Relaxed structures: In0.9375Ga0.0625As/In0.6875Al0.3125As0.375P0.625 on In0.75Al0.25As(001)

Each layer is strained to the substrate's lattice, and an alloy is one quasirandom cell.

Bulk In0.6875Al0.3125As0.375P0.625, strained in its (001) plane (5 Al, 6 As, 11 In and 10 P atoms), relaxed in r2SCAN+rVV10:
32
Lattice="8.4584 0 0 0 8.4584 0 0 0 11.2892" pbc="T T T"
In 0.015 8.392 0.579
Al 4.213 8.436 0.607
In 0.014 4.302 0.655
In 4.214 4.255 0.687
As 2.204 8.434 2.027
As 6.256 8.446 1.998
P 2.09 4.25 2.138
P 6.368 4.245 2.112
In 6.399 2.121 3.544
In 2.062 2.119 3.554
In 2.107 6.337 3.589
In 6.354 6.34 3.583
As 4.233 2.128 5.024
P 4.222 6.333 4.989
P 8.457 2.01 5.088
P 0.012 6.446 5.055
In 0.019 4.246 6.432
Al 0.015 8.435 6.412
In 4.211 4.296 6.487
In 4.212 8.395 6.463
P 6.462 8.341 7.744
P 1.996 8.443 7.827
P 2.108 4.242 7.941
P 6.352 4.343 7.86
Al 2.105 2.09 9.089
In 6.342 2.084 9.094
Al 2.058 6.366 9.129
Al 6.404 6.369 9.12
P 0.001 6.328 10.378
As 4.231 6.437 10.426
As 4.123 2.025 10.521
As 0.099 2.136 10.476

A superlattice of the two layers (6 Al, 33 As, 1 Ga, 41 In and 15 P atoms), relaxed in r2SCAN:
96
Lattice="8.4584 0 0 0 8.4584 0 0 0 35.3799" pbc="T T T"
In 8.455 0.004 0.771
In 8.456 4.228 0.774
In 4.232 4.26 0.845
In 4.23 8.429 0.822
As 2.1 0.008 2.342
As 6.357 0.002 2.336
As 2.096 4.222 2.35
As 6.364 4.227 2.345
In 2.11 2.112 3.906
In 6.348 2.112 3.88
In 2.103 6.346 3.872
In 6.356 6.346 3.871
As 4.248 2.114 5.44
As 8.44 2.113 5.447
As 4.232 6.344 5.394
As 8.457 6.345 5.415
In 8.434 4.247 6.967
In 4.254 4.251 6.961
In 4.254 8.437 6.962
In 8.434 8.44 6.969
As 2.115 0 8.462
As 2.115 4.229 8.46
As 6.344 4.328 8.554
As 6.345 8.36 8.555
In 2.112 2.115 9.99
In 6.348 2.115 9.988
In 2.112 6.343 9.989
Ga 6.347 6.343 9.987
As 4.33 6.345 11.415
As 8.359 6.34 11.432
As 0 2.119 11.529
As 4.23 2.113 11.508
In 4.25 4.253 12.996
In 8.437 4.256 13.037
In 4.251 8.434 13.002
In 8.438 8.432 13.02
As 2.137 4.247 14.537
As 2.124 8.44 14.53
As 6.32 4.23 14.582
As 6.335 8.457 14.574
In 2.144 2.112 16.07
In 6.316 2.112 16.112
In 2.154 6.346 16.096
In 6.306 6.346 16.111
As 0.011 2.143 17.58
As 0.005 6.316 17.574
As 4.22 2.042 17.693
As 4.226 6.416 17.716
Al 4.229 0.006 19.084
In 0.005 8.453 19.055
In 0.003 4.238 19.15
In 4.228 4.222 19.201
As 2.206 0.005 20.483
As 6.257 8.457 20.487
P 2.088 4.222 20.617
P 6.373 4.23 20.621
In 2.068 2.113 22.046
In 6.396 2.114 22.042
In 2.104 6.342 22.027
In 6.358 6.344 22.054
P 4.214 6.335 23.439
As 4.233 2.126 23.511
P 0.021 6.448 23.51
P 0.002 2.007 23.564
In 0.021 4.25 24.886
In 4.208 4.304 24.945
Al 0.017 8.431 24.868
In 4.209 8.387 24.923
P 6.464 8.339 26.188
P 6.354 4.344 26.308
P 1.993 8.441 26.275
P 2.106 4.243 26.393
Al 2.102 2.087 27.524
In 6.345 2.082 27.534
Al 2.053 6.369 27.565
Al 6.407 6.372 27.555
P 0.001 6.333 28.808
As 4.229 6.447 28.839
As 4.12 2.016 28.943
As 0.102 2.132 28.915
In 0.017 8.387 30.306
Al 4.208 8.43 30.317
In 0.016 4.309 30.364
In 4.211 4.262 30.356
As 6.248 8.439 31.707
P 2.111 4.266 31.819
P 6.345 4.253 31.778
As 2.209 8.419 31.751
In 2.081 2.139 33.219
In 6.375 2.141 33.207
In 2.135 6.318 33.313
In 6.323 6.321 33.273
As 4.231 2.126 34.713
P 8.455 2.114 34.689
P 8.449 6.345 34.709
P 4.238 6.332 34.756
